Relaxed point defects in ZnAlPSe (R3m)

Each is one defect in a periodic cell, named by the atoms that it adds and removes. Nearby atoms may have rearranged, and its site needn't be the most stable one. Unless it was free, the lattice is the bulk crystal's, which may come from another functional.

Ge in place of one P atom (Al12GeP11Se12Zn12, charge +2, atomic moments summing to 1.6 μB), loosely relaxed in r2SCAN:
48
Lattice="-7.8487 2.2657 -6.4458 -1.9622 -7.93 -6.4458 -9.8109 1.1329 6.4458" pbc="T T T"
Ge -9.842 -5.674 -10.595
Al -9.817 -3.173 -9.798
Se -3.966 -6.781 -7.399
Se -13.734 -3.392 -7.407
Se -9.815 -3.424 -7.403
Se -5.883 -3.394 -7.401
Se -7.851 -0.034 -7.395
Zn -15.68 -4.542 -6.475
Zn -7.834 -4.519 -6.452
Zn -9.847 -1.131 -6.463
Zn -11.807 -4.527 -6.446
Zn -13.746 -1.144 -6.444
P -15.677 -4.505 -4.138
P -11.784 -4.537 -4.116
P -7.856 -4.537 -4.124
P -3.959 -4.521 -4.137
P -9.823 -1.185 -4.133
P -5.899 -1.168 -4.131
P -17.623 -1.117 -4.14
P -13.741 -1.136 -4.118
P -11.815 2.278 -4.129
Al -13.73 -5.68 -3.414
Al -9.819 -5.667 -3.432
Al -5.905 -5.657 -3.39
Al -15.69 -2.258 -3.382
Al -11.808 -2.287 -3.394
Al -7.854 -2.289 -3.387
Al -3.931 -2.268 -3.407
Al -13.769 1.114 -3.394
Al -10 1.014 -3.334
Al -5.701 1.011 -3.342
Se -9.779 -5.645 -0.971
Se -11.767 -2.259 -0.964
Se -7.839 -2.271 -0.961
Se -3.942 -2.275 -0.971
Se -13.726 1.136 -0.962
Se -9.808 1.132 -0.934
Se -5.916 1.144 -0.95
Zn -13.727 -3.373 -0.02
Zn -9.811 -3.376 -0.029
Zn -15.67 -0.007 -0.014
Zn -11.792 -0.011 -0.001
Zn -7.862 -0.039 0.003
Zn -3.95 -0.032 -0.015
P -11.785 -0.005 2.332
P -7.858 -0.004 2.331
Al -9.821 -1.113 3.036
Zn -9.805 1.144 6.199

Ge in place of one P atom (Al23GeP22Se23Zn23, charge -1), relaxed in r2SCAN:
92
Lattice="0 2.2657 12.8917 11.773 -2.2657 6.4458 9.8109 10.1957 0" pbc="T T T"
P 3.958 -0.013 2.342
P 5.871 3.381 2.34
P 7.829 6.768 2.34
Ge 9.811 10.196 2.335
Al 3.902 2.249 3.038
Al 7.842 2.26 3.041
Al 5.881 5.645 3.04
Al 9.811 5.669 3.033
Al 11.791 9.044 3.042
Se 9.794 -1.117 5.455
Se 3.911 2.263 5.482
Se 7.847 2.272 5.482
Se 11.773 2.267 5.497
Se 5.884 5.668 5.485
Se 9.814 5.667 5.476
Se 13.748 5.669 5.497
Se 11.797 9.045 5.507
Se 7.826 9.055 5.505
Se 15.704 9.069 5.487
Zn 1.938 1.122 6.436
Zn 5.879 1.143 6.442
Zn 3.92 4.529 6.432
Zn 7.853 4.537 6.44
Zn 11.773 4.537 6.443
Zn 9.809 7.938 6.428
Zn 9.808 1.126 6.462
Zn 13.728 1.111 6.464
Zn 15.711 4.528 6.451
Zn 13.742 7.941 6.468
Zn 17.667 7.943 6.465
P 1.958 1.133 8.773
P 5.88 1.133 8.778
P 9.793 1.172 8.792
P 13.741 1.168 8.794
P 3.931 4.529 8.764
P 7.838 4.549 8.776
P 11.768 4.54 8.779
P 15.703 4.542 8.786
P 9.801 7.922 8.765
P 13.721 7.932 8.802
P 17.623 7.931 8.794
Al 7.85 0.001 9.481
Al 11.765 0.024 9.493
Al 1.972 3.4 9.484
Al 5.884 3.397 9.481
Al 9.794 3.417 9.486
Al 13.741 3.415 9.485
Al 7.838 6.806 9.492
Al 11.758 6.799 9.493
Al 15.681 6.807 9.498
Al 19.598 6.784 9.487
Al 9.809 10.183 9.481
Al 13.725 10.201 9.493
Se 7.849 -0.003 11.926
Se 1.973 3.404 11.902
Se 5.88 3.404 11.921
Se 9.804 3.406 11.93
Se 13.733 3.409 11.93
Se 7.847 6.802 11.933
Se 11.768 6.791 11.936
Se 15.696 6.795 11.943
Se 9.818 10.181 11.898
Se 13.735 10.2 11.934
Se 11.768 0.038 11.957
Zn 3.912 2.273 12.904
Zn 7.836 2.261 12.876
Zn 11.77 2.279 12.909
Zn 5.887 5.667 12.899
Zn 9.8 5.661 12.904
Zn 13.733 5.667 12.906
Zn 17.662 5.666 12.914
Zn 7.864 9.077 12.9
Zn 11.766 9.065 12.901
Zn 15.695 9.063 12.896
Zn 19.632 9.062 12.886
P 7.859 2.267 15.207
P 11.78 2.275 15.239
P 13.743 5.648 15.24
P 9.808 5.659 15.236
P 17.648 5.669 15.246
P 11.8 9.028 15.233
P 15.701 9.062 15.233
P 19.624 9.065 15.225
Al 5.904 1.138 15.934
Al 9.81 1.14 15.929
Al 15.699 4.517 15.947
Al 13.743 7.911 15.944
Al 17.661 7.937 15.941
Al 11.771 4.532 15.951
Se 15.692 4.525 18.386
Se 17.669 7.941 18.381
Zn 11.763 0 19.326

Ge in place of one P atom (Al23GeP22Se23Zn23, atomic moments summing to 0.5 μB), relaxed in r2SCAN:
92
Lattice="0 2.2657 12.8917 11.773 -2.2657 6.4458 9.8109 10.1957 0" pbc="T T T"
P 3.982 -0.01 2.329
P 5.872 3.376 2.338
P 7.819 6.747 2.337
Ge 9.8 10.191 2.409
Al 3.908 2.251 3.042
Al 7.845 2.262 3.04
Al 5.866 5.634 3.045
Al 9.808 5.66 3.042
Al 11.859 9.003 3
Se 9.784 -1.119 5.504
Se 3.916 2.265 5.483
Se 7.842 2.279 5.477
Se 11.771 2.271 5.487
Se 5.882 5.664 5.484
Se 9.812 5.672 5.48
Se 13.743 5.662 5.491
Se 7.83 9.058 5.489
Se 11.777 9.058 5.465
Se 15.694 9.072 5.485
Zn 1.947 1.127 6.432
Zn 5.882 1.147 6.444
Zn 3.919 4.529 6.439
Zn 7.851 4.542 6.441
Zn 11.769 4.539 6.443
Zn 9.808 7.94 6.429
Zn 13.728 7.934 6.45
Zn 9.799 1.162 6.456
Zn 13.744 1.173 6.455
Zn 15.705 4.53 6.451
Zn 17.626 7.92 6.465
P 1.954 1.137 8.773
P 5.88 1.131 8.778
P 9.774 1.191 8.782
P 13.757 1.187 8.781
P 3.933 4.523 8.775
P 11.765 4.543 8.778
P 15.702 4.545 8.783
P 7.836 4.557 8.774
P 9.801 7.932 8.772
P 13.713 7.938 8.783
P 17.603 7.934 8.789
Al 11.763 0.105 9.45
Al 7.843 0.003 9.49
Al 1.97 3.4 9.478
Al 5.891 3.394 9.484
Al 9.789 3.435 9.489
Al 13.74 3.432 9.489
Al 19.528 6.743 9.476
Al 7.832 6.811 9.483
Al 11.758 6.802 9.485
Al 15.662 6.804 9.493
Al 9.809 10.192 9.484
Al 13.725 10.2 9.485
Se 7.842 -0.005 11.931
Se 11.769 0.013 11.916
Se 2.002 3.426 11.933
Se 5.901 3.403 11.922
Se 9.812 3.405 11.931
Se 13.737 3.409 11.931
Se 7.851 6.787 11.923
Se 11.772 6.789 11.926
Se 15.69 6.794 11.933
Se 9.812 10.168 11.947
Se 13.737 10.195 11.925
Zn 3.955 2.256 12.894
Zn 7.855 2.255 12.885
Zn 11.778 2.269 12.889
Zn 5.889 5.664 12.899
Zn 9.813 5.66 12.903
Zn 13.736 5.663 12.903
Zn 17.653 5.662 12.9
Zn 7.824 9.036 12.901
Zn 11.796 9.045 12.902
Zn 15.691 9.053 12.896
Zn 19.625 9.066 12.882
P 7.872 2.262 15.222
P 11.782 2.265 15.228
P 13.746 5.642 15.234
P 9.811 5.658 15.234
P 17.646 5.672 15.233
P 11.804 9.004 15.227
P 15.702 9.057 15.23
P 19.63 9.068 15.224
Al 5.918 1.127 15.936
Al 9.823 1.134 15.932
Al 11.773 4.53 15.939
Al 15.701 4.516 15.936
Al 13.754 7.897 15.943
Al 17.663 7.935 15.93
Se 15.712 4.538 18.373
Se 17.664 7.933 18.371
Zn 11.789 0.01 19.175

Cu in place of one Al atom (Al11CuP12Se12Zn12, charge -2), relaxed in r2SCAN:
48
Lattice="-7.8487 2.2657 -6.4458 -1.9622 -7.93 -6.4458 -9.8109 1.1329 6.4458" pbc="T T T"
P -9.826 -5.674 -10.533
Al -9.803 -3.4 -9.834
Se -3.908 -6.807 -7.398
Se -13.744 -3.405 -7.419
Se -9.817 -3.412 -7.4
Se -5.864 -3.391 -7.41
Se -7.846 0.01 -7.399
Zn -19.546 -4.498 -6.429
Zn -15.766 -4.49 -6.44
Zn -11.81 -4.529 -6.379
Zn -7.833 -4.524 -6.397
Zn -13.76 -1.152 -6.448
Zn -9.805 -1.142 -6.444
P -11.724 -4.567 -4.084
P -7.89 -4.557 -4.105
P -15.697 -4.538 -4.098
P -3.916 -4.533 -4.112
P -17.661 -1.135 -4.1
P -13.729 -1.132 -4.111
P -9.81 -1.148 -4.11
P -5.88 -1.128 -4.116
P -11.783 2.269 -4.112
Cu -9.809 -5.667 -3.5
Al -13.685 -5.627 -3.422
Al -5.931 -5.625 -3.433
Al -15.687 -2.264 -3.409
Al -11.78 -2.332 -3.438
Al -7.832 -2.328 -3.434
Al -3.907 -2.258 -3.415
Al -9.831 1.118 -3.39
Al -5.883 1.137 -3.388
Al -13.794 1.157 -3.44
Se -9.811 -5.676 -1
Se -11.746 -2.269 -0.968
Se -7.857 -2.279 -0.975
Se -3.926 -2.27 -0.968
Se -13.72 1.149 -0.972
Se -9.801 1.13 -0.95
Se -5.898 1.13 -0.955
Zn -9.805 -3.495 0.003
Zn -13.707 -3.403 -0.008
Zn -15.68 0.019 -0.014
Zn -11.776 -0.005 0
Zn -3.926 0.006 0
Zn -7.856 -0.049 0.07
P -11.761 0.006 2.339
P -7.855 0.056 2.364
Al -9.754 -1.114 3.022

Cu in place of one Al atom (Al11CuP12Se12Zn12, atomic moments summing to 1.3 μB), relaxed in r2SCAN:
48
Lattice="-7.8487 2.2657 -6.4458 -1.9622 -7.93 -6.4458 -9.8109 1.1329 6.4458" pbc="T T T"
P -9.794 -5.656 -10.559
Al -9.822 -3.387 -9.853
Se -3.911 -6.798 -7.402
Se -13.732 -3.412 -7.385
Se -9.804 -3.393 -7.407
Se -5.897 -3.414 -7.393
Se -7.834 0.004 -7.4
Zn -15.74 -4.529 -6.473
Zn -11.755 -4.53 -6.41
Zn -7.865 -4.549 -6.432
Zn -13.742 -1.143 -6.448
Zn -9.808 -1.127 -6.448
P -7.908 -4.571 -4.096
P -15.691 -4.54 -4.124
P -11.719 -4.497 -4.071
P -3.95 -4.528 -4.113
P -5.895 -1.162 -4.114
P -17.663 -1.125 -4.123
P -13.75 -1.144 -4.114
P -9.814 -1.122 -4.113
P -11.762 2.252 -4.112
Cu -9.872 -5.705 -3.479
Al -5.921 -5.682 -3.39
Al -13.695 -5.645 -3.405
Al -15.71 -2.274 -3.403
Al -11.786 -2.253 -3.409
Al -7.88 -2.294 -3.391
Al -3.912 -2.261 -3.403
Al -13.728 1.111 -3.41
Al -9.796 1.138 -3.397
Al -5.88 1.113 -3.41
Se -9.814 -5.668 -1.025
Se -11.773 -2.258 -0.96
Se -3.92 -2.267 -0.962
Se -13.726 1.124 -0.961
Se -5.874 1.128 -0.965
Se -7.854 -2.265 -0.94
Se -9.784 1.143 -0.943
Zn -11.744 -6.786 -0.015
Zn -13.731 -3.404 -0.005
Zn -9.827 -3.441 -0.024
Zn -15.69 -0.01 -0.005
Zn -11.762 0.004 -0.001
Zn -7.829 0.002 0.033
Zn -3.916 -0.006 0
P -11.75 0.011 2.334
P -7.789 0.024 2.371
Al -9.771 -1.109 3.043

Cu in place of one Al atom (Al11CuP12Se12Zn12, charge +2), relaxed in r2SCAN:
48
Lattice="-7.8487 2.2657 -6.4458 -1.9622 -7.93 -6.4458 -9.8109 1.1329 6.4458" pbc="T T T"
P -9.781 -5.651 -10.556
Al -9.837 -3.382 -9.863
Se -3.905 -6.787 -7.39
Se -13.734 -3.412 -7.371
Se -9.793 -3.376 -7.401
Se -5.902 -3.411 -7.397
Se -7.822 0 -7.391
Zn -15.736 -4.555 -6.49
Zn -7.864 -4.543 -6.456
Zn -3.938 -4.529 -6.453
Zn -5.879 -1.153 -6.451
Zn -9.815 -1.115 -6.452
Zn -11.727 -4.523 -6.436
P -7.938 -4.589 -4.107
P -15.677 -4.548 -4.131
P -11.68 -4.462 -4.059
P -3.966 -4.527 -4.116
P -13.76 -1.152 -4.124
P -5.902 -1.178 -4.115
P -17.66 -1.112 -4.133
P -9.815 -1.111 -4.115
P -11.752 2.244 -4.11
Cu -9.895 -5.716 -3.47
Al -13.69 -5.663 -3.386
Al -5.933 -5.714 -3.381
Al -15.724 -2.284 -3.41
Al -7.912 -2.29 -3.381
Al -3.925 -2.269 -3.397
Al -11.795 -2.212 -3.399
Al -13.698 1.081 -3.401
Al -9.788 1.141 -3.396
Al -5.883 1.096 -3.417
Se -9.833 -5.681 -1.043
Se -11.786 -2.252 -0.953
Se -3.916 -2.263 -0.959
Se -13.723 1.112 -0.956
Se -5.855 1.133 -0.955
Se -7.855 -2.264 -0.926
Se -9.771 1.15 -0.925
Zn -9.848 -3.425 -0.046
Zn -5.889 -3.405 -0.013
Zn -11.753 0.007 -0.002
Zn -7.811 0.023 0.011
Zn -3.909 -0.016 0
P -11.745 0.013 2.332
P -7.74 0.043 2.388
Al -9.784 -1.099 3.059
Zn -9.809 1.123 6.43

Cu in place of one Al atom (Al11CuP12Se12Zn12, charge -1, atomic moments summing to 0.6 μB), loosely relaxed in r2SCAN:
48
Lattice="-7.8487 2.2657 -6.4458 -1.9622 -7.93 -6.4458 -9.8109 1.1329 6.4458" pbc="T T T"
P -9.809 -5.666 -10.565
Al -9.812 -3.397 -9.847
Se -3.897 -6.8 -7.403
Se -13.741 -3.405 -7.401
Se -9.823 -3.399 -7.412
Se -5.893 -3.415 -7.384
Se -7.831 0.022 -7.399
Zn -9.799 -1.131 -6.453
Zn -7.883 -4.554 -6.429
Zn -15.74 -4.511 -6.43
Zn -11.799 -4.53 -6.405
Zn -13.748 -1.148 -6.439
P -15.68 -4.55 -4.092
P -7.906 -4.572 -4.106
P -11.713 -4.531 -4.105
P -3.943 -4.538 -4.112
P -5.899 -1.152 -4.116
P -17.662 -1.112 -4.091
P -13.75 -1.146 -4.102
P -9.815 -1.138 -4.119
P -11.775 2.256 -4.121
Cu -9.843 -5.686 -3.453
Al -5.931 -5.67 -3.398
Al -13.675 -5.643 -3.418
Al -15.709 -2.277 -3.393
Al -11.786 -2.299 -3.42
Al -7.871 -2.311 -3.398
Al -3.916 -2.264 -3.412
Al -13.766 1.132 -3.422
Al -9.813 1.126 -3.403
Al -5.884 1.124 -3.402
Se -9.756 -5.634 -0.986
Se -11.759 -2.262 -0.961
Se -7.851 -2.274 -0.955
Se -3.921 -2.27 -0.969
Se -13.727 1.139 -0.963
Se -9.795 1.138 -0.96
Se -5.889 1.118 -0.966
Zn -11.694 -6.753 -0.023
Zn -13.715 -3.404 -0.007
Zn -9.811 -3.445 0.017
Zn -15.686 0 -0.012
Zn -11.771 0.003 -0.01
Zn -7.855 -0.032 0.04
Zn -3.915 0.003 -0.01
P -11.759 0.004 2.329
P -7.813 0.047 2.341
Al -9.758 -1.095 3.031

Cu in place of one Al atom (Al11CuP12Se12Zn12, charge +1, atomic moments summing to 0.7 μB), relaxed in r2SCAN:
48
Lattice="-7.8487 2.2657 -6.4458 -1.9622 -7.93 -6.4458 -9.8109 1.1329 6.4458" pbc="T T T"
P -9.78 -5.652 -10.57
Al -9.822 -3.388 -9.854
Se -3.892 -6.786 -7.406
Se -13.716 -3.411 -7.378
Se -9.797 -3.388 -7.401
Se -5.899 -3.418 -7.382
Se -7.809 0.016 -7.403
Zn -15.725 -4.531 -6.473
Zn -9.795 -1.118 -6.458
Zn -7.875 -4.562 -6.439
Zn -11.747 -4.534 -6.417
Zn -13.731 -1.145 -6.446
P -7.907 -4.578 -4.092
P -15.678 -4.546 -4.123
P -11.69 -4.495 -4.071
P -3.947 -4.53 -4.117
P -5.892 -1.168 -4.117
P -17.655 -1.118 -4.118
P -13.747 -1.148 -4.109
P -9.805 -1.123 -4.12
P -11.751 2.251 -4.116
Cu -9.87 -5.709 -3.468
Al -13.689 -5.656 -3.41
Al -5.919 -5.698 -3.38
Al -15.713 -2.282 -3.4
Al -7.888 -2.295 -3.38
Al -3.916 -2.268 -3.403
Al -11.784 -2.249 -3.407
Al -13.719 1.104 -3.41
Al -9.788 1.135 -3.409
Al -5.878 1.106 -3.414
Se -9.78 -5.651 -1.033
Se -11.762 -2.253 -0.956
Se -3.908 -2.262 -0.962
Se -13.715 1.128 -0.96
Se -5.865 1.123 -0.962
Se -7.84 -2.265 -0.932
Se -9.768 1.147 -0.946
Zn -11.736 -6.778 -0.033
Zn -13.726 -3.397 -0.01
Zn -9.822 -3.433 -0.021
Zn -15.679 -0.013 -0.008
Zn -11.753 0.009 -0.012
Zn -7.827 -0.001 0.025
Zn -3.903 -0.002 -0.007
P -11.744 0.01 2.325
P -7.768 0.042 2.371
Al -9.774 -1.105 3.038

Co in place of one Al atom (Al11CoP12Se12Zn12, atomic moments summing to 1.9 μB), relaxed in r2SCAN:
48
Lattice="-7.8487 2.2657 -6.4458 -1.9622 -7.93 -6.4458 -9.8109 1.1329 6.4458" pbc="T T T"
P -9.794 -5.658 -10.567
Al -9.821 -3.391 -9.845
Se -3.898 -6.798 -7.411
Se -13.739 -3.41 -7.409
Se -9.816 -3.385 -7.407
Se -5.91 -3.418 -7.412
Se -7.83 0.018 -7.41
Zn -7.883 -4.553 -6.45
Zn -15.711 -4.537 -6.432
Zn -11.772 -4.533 -6.428
Zn -13.748 -1.148 -6.448
Zn -9.798 -1.121 -6.449
P -15.673 -4.555 -4.098
P -7.937 -4.589 -4.111
P -11.679 -4.537 -4.109
P -3.952 -4.536 -4.124
P -5.901 -1.161 -4.125
P -17.665 -1.104 -4.098
P -13.74 -1.138 -4.11
P -9.827 -1.13 -4.112
P -11.777 2.244 -4.111
Al -13.678 -5.661 -3.408
Co -9.821 -5.672 -3.364
Al -5.925 -5.693 -3.398
Al -15.707 -2.274 -3.417
Al -11.785 -2.284 -3.404
Al -7.89 -2.293 -3.4
Al -3.929 -2.272 -3.401
Al -13.755 1.126 -3.404
Al -9.798 1.136 -3.407
Al -5.882 1.114 -3.399
Se -9.766 -5.645 -0.976
Se -11.771 -2.26 -0.953
Se -7.857 -2.277 -0.964
Se -3.92 -2.266 -0.955
Se -13.726 1.126 -0.954
Se -9.788 1.138 -0.965
Se -5.876 1.12 -0.96
Zn -11.734 -6.777 -0.012
Zn -13.745 -3.401 -0.018
Zn -9.821 -3.419 0.015
Zn -15.696 -0.018 -0.017
Zn -11.757 0.009 -0.008
Zn -7.84 -0.016 0.019
Zn -3.908 0.003 -0.001
P -11.765 0.002 2.33
P -7.803 0.08 2.337
Al -9.776 -1.088 3.039

Co in place of one Al atom (Al11CoP12Se12Zn12, charge +2), relaxed in r2SCAN:
48
Lattice="-7.8487 2.2657 -6.4458 -1.9622 -7.93 -6.4458 -9.8109 1.1329 6.4458" pbc="T T T"
P -9.779 -5.655 -10.566
Al -9.826 -3.386 -9.86
Se -3.914 -6.799 -7.405
Se -9.794 -3.39 -7.405
Se -5.919 -3.43 -7.374
Se -7.833 0 -7.403
Se -13.71 -3.414 -7.343
Zn -15.672 -4.576 -6.462
Zn -11.701 -4.573 -6.46
Zn -7.881 -4.564 -6.454
Zn -9.813 -1.126 -6.454
Zn -3.95 -4.545 -6.437
Zn -5.9 -1.169 -6.439
Zn -13.72 -1.138 -6.416
P -11.594 -4.648 -4.074
P -7.988 -4.62 -4.059
P -15.667 -4.545 -4.122
P -3.97 -4.542 -4.105
P -5.911 -1.181 -4.108
P -17.648 -1.114 -4.124
P -13.742 -1.147 -4.088
P -9.812 -1.133 -4.12
P -11.766 2.25 -4.115
Al -13.704 -5.727 -3.392
Al -15.706 -2.28 -3.388
Al -11.747 -2.27 -3.385
Al -3.948 -2.287 -3.387
Al -13.719 1.142 -3.386
Al -9.793 1.133 -3.425
Al -5.875 1.1 -3.416
Co -9.78 -5.655 -3.333
Al -5.9 -5.725 -3.348
Al -7.899 -2.259 -3.349
Se -9.805 -5.676 -1.079
Se -11.79 -2.299 -0.96
Se -3.921 -2.272 -0.955
Se -13.763 1.114 -0.962
Se -9.813 1.123 -0.969
Se -5.863 1.124 -0.961
Se -7.839 -2.251 -0.898
Zn -9.823 -3.374 -0.016
Zn -11.786 -0.018 -0.044
Zn -3.917 -0.02 -0.003
Zn -0.024 -0.019 -0.012
Zn -7.841 0.065 -0.013
P -11.794 -0.023 2.292
P -7.856 0.198 2.375
Al -9.841 -1.09 3.058

Co in place of one Al atom (Al11CoP12Se12Zn12, charge -2, atomic moments summing to 1.8 μB), loosely relaxed in r2SCAN:
48
Lattice="-7.8487 2.2657 -6.4458 -1.9622 -7.93 -6.4458 -9.8109 1.1329 6.4458" pbc="T T T"
P -9.813 -5.665 -10.556
Al -9.807 -3.396 -9.835
Se -3.909 -6.805 -7.396
Se -13.752 -3.406 -7.418
Se -9.806 -3.405 -7.401
Se -5.872 -3.402 -7.41
Se -7.837 0.004 -7.394
Zn -15.771 -4.497 -6.451
Zn -11.803 -4.514 -6.389
Zn -7.833 -4.528 -6.371
Zn -13.761 -1.154 -6.448
Zn -9.803 -1.138 -6.438
P -7.955 -4.594 -4.071
P -15.697 -4.538 -4.107
P -11.725 -4.54 -4.083
P -3.922 -4.531 -4.114
P -17.662 -1.135 -4.108
P -13.734 -1.135 -4.11
P -9.807 -1.14 -4.104
P -5.88 -1.133 -4.113
P -11.773 2.269 -4.104
Co -9.882 -5.71 -3.486
Al -13.688 -5.622 -3.416
Al -5.949 -5.622 -3.435
Al -15.693 -2.266 -3.41
Al -11.783 -2.31 -3.433
Al -7.84 -2.343 -3.433
Al -3.905 -2.258 -3.413
Al -13.775 1.143 -3.434
Al -9.813 1.128 -3.395
Al -5.882 1.134 -3.392
Se -9.796 -5.662 -1.039
Se -11.753 -2.257 -0.967
Se -7.858 -2.278 -0.971
Se -3.923 -2.269 -0.965
Se -13.713 1.138 -0.968
Se -9.791 1.14 -0.953
Se -5.883 1.134 -0.959
Zn -11.685 -6.755 -0.009
Zn -9.813 -3.486 -0.007
Zn -13.708 -3.4 -0.008
Zn -15.672 0.004 -0.008
Zn -11.762 0.003 0.006
Zn -3.922 0.003 0.007
Zn -7.84 -0.038 0.057
P -11.754 0.009 2.345
P -7.831 0.038 2.364
Al -9.75 -1.119 3.031

Co in place of one Al atom (Al11CoP12Se12Zn12, charge -4), relaxed in r2SCAN:
48
Lattice="-7.8487 2.2657 -6.4458 -1.9622 -7.93 -6.4458 -9.8109 1.1329 6.4458" pbc="T T T"
P -9.836 -5.681 -10.502
Al -9.812 -3.395 -9.816
Se -3.899 -6.809 -7.389
Se -13.767 -3.424 -7.433
Se -9.821 -3.418 -7.386
Se -5.845 -3.381 -7.403
Se -7.839 0.023 -7.388
Zn -19.512 -4.473 -6.405
Zn -15.804 -4.475 -6.415
Zn -9.797 -1.143 -6.433
Zn -11.84 -4.508 -6.295
Zn -7.821 -4.521 -6.338
P -8.034 -4.64 -4.06
P -15.699 -4.549 -4.067
P -3.923 -4.522 -4.101
P -9.816 -1.155 -4.099
P -17.671 -1.134 -4.068
P -13.739 -1.138 -4.119
P -5.874 -1.141 -4.101
P -11.793 2.266 -4.096
P -11.573 -4.639 -4.024
Al -5.997 -5.597 -3.461
Al -11.791 -2.399 -3.478
Al -7.842 -2.398 -3.461
Al -13.859 1.179 -3.478
Co -9.823 -5.674 -3.379
Al -13.618 -5.581 -3.439
Al -15.683 -2.263 -3.406
Al -3.878 -2.243 -3.415
Al -9.843 1.111 -3.364
Al -5.882 1.125 -3.37
Se -9.809 -5.667 -1.053
Se -11.736 -2.269 -0.974
Se -7.877 -2.283 -0.985
Se -3.932 -2.277 -0.965
Se -13.712 1.16 -0.975
Se -9.796 1.138 -0.929
Se -5.901 1.124 -0.942
Zn -9.809 -3.52 0.027
Zn -13.679 -3.403 0.002
Zn -5.943 -3.44 -0.009
Zn -15.664 0.042 0
Zn -11.771 -0.005 0.015
Zn -3.922 0.007 0.016
Zn -7.855 -0.072 0.154
P -11.732 0.018 2.36
P -7.842 0.223 2.427
Al -9.677 -1.081 3.007

Co in place of one Al atom (Al11CoP12Se12Zn12, charge -3, atomic moments summing to 1.2 μB), loosely relaxed in r2SCAN:
48
Lattice="-7.8487 2.2657 -6.4458 -1.9622 -7.93 -6.4458 -9.8109 1.1329 6.4458" pbc="T T T"
P -9.829 -5.677 -10.54
Al -9.806 -3.399 -9.839
Se -3.911 -6.803 -7.406
Se -13.74 -3.414 -7.419
Se -9.809 -3.417 -7.403
Se -5.868 -3.395 -7.406
Se -7.841 0.006 -7.404
Zn -15.796 -4.476 -6.465
Zn -19.529 -4.484 -6.447
Zn -13.769 -1.166 -6.438
Zn -9.8 -1.143 -6.442
Zn -11.807 -4.521 -6.335
Zn -7.828 -4.528 -6.346
P -7.962 -4.6 -4.054
P -15.709 -4.539 -4.115
P -3.916 -4.52 -4.105
P -17.671 -1.14 -4.11
P -13.742 -1.139 -4.102
P -9.809 -1.143 -4.109
P -5.872 -1.134 -4.107
P -11.782 2.268 -4.11
P -11.661 -4.59 -4.039
Co -9.831 -5.677 -3.502
Al -11.778 -2.35 -3.46
Al -13.812 1.167 -3.461
Al -13.666 -5.605 -3.446
Al -5.955 -5.617 -3.448
Al -7.84 -2.353 -3.448
Al -15.7 -2.269 -3.417
Al -3.886 -2.244 -3.419
Al -9.831 1.121 -3.387
Al -5.883 1.135 -3.394
Se -9.82 -5.67 -1.085
Se -11.752 -2.266 -0.977
Se -7.857 -2.277 -0.973
Se -3.929 -2.274 -0.967
Se -13.716 1.146 -0.979
Se -5.897 1.132 -0.959
Se -9.791 1.134 -0.944
Zn -9.811 -3.514 -0.013
Zn -13.702 -3.401 -0.003
Zn -15.672 0.02 -0.007
Zn -11.772 -0.005 0.004
Zn -3.924 0.007 0.002
Zn -7.845 -0.054 0.111
P -11.745 0.013 2.344
P -7.842 0.126 2.406
Al -9.721 -1.104 3.002

Co in place of one Al atom (Al11CoP12Se12Zn12, charge -1, atomic moments summing to 2.6 μB), loosely relaxed in r2SCAN:
48
Lattice="-7.8487 2.2657 -6.4458 -1.9622 -7.93 -6.4458 -9.8109 1.1329 6.4458" pbc="T T T"
P -9.818 -5.672 -10.551
Al -9.806 -3.4 -9.848
Se -3.915 -6.805 -7.402
Se -13.732 -3.409 -7.4
Se -9.808 -3.402 -7.413
Se -5.879 -3.405 -7.406
Se -7.845 0.004 -7.4
Zn -19.586 -4.516 -6.444
Zn -15.73 -4.517 -6.447
Zn -11.774 -4.534 -6.408
Zn -7.846 -4.53 -6.417
Zn -13.749 -1.147 -6.449
Zn -9.809 -1.14 -6.448
P -11.726 -4.558 -4.089
P -7.887 -4.558 -4.099
P -15.687 -4.54 -4.11
P -3.925 -4.538 -4.115
P -17.659 -1.126 -4.11
P -13.742 -1.141 -4.115
P -9.804 -1.141 -4.115
P -5.889 -1.134 -4.117
P -11.774 2.268 -4.115
Al -13.698 -5.655 -3.414
Co -9.802 -5.662 -3.399
Al -5.912 -5.649 -3.408
Al -15.7 -2.271 -3.407
Al -11.774 -2.296 -3.423
Al -7.843 -2.302 -3.407
Al -3.921 -2.267 -3.414
Al -13.76 1.141 -3.424
Al -9.82 1.123 -3.398
Al -5.881 1.134 -3.402
Se -9.808 -5.669 -0.983
Se -11.762 -2.268 -0.967
Se -7.852 -2.264 -0.953
Se -3.925 -2.27 -0.971
Se -13.732 1.136 -0.968
Se -9.802 1.134 -0.959
Se -5.884 1.135 -0.967
Zn -13.723 -3.407 -0.008
Zn -9.811 -3.442 -0.001
Zn -15.693 -0.003 -0.01
Zn -11.774 -0.001 -0.008
Zn -7.845 -0.007 0.038
Zn -3.927 -0.001 -0.003
P -11.773 -0.004 2.328
P -7.846 0.049 2.357
Al -9.781 -1.112 3.034
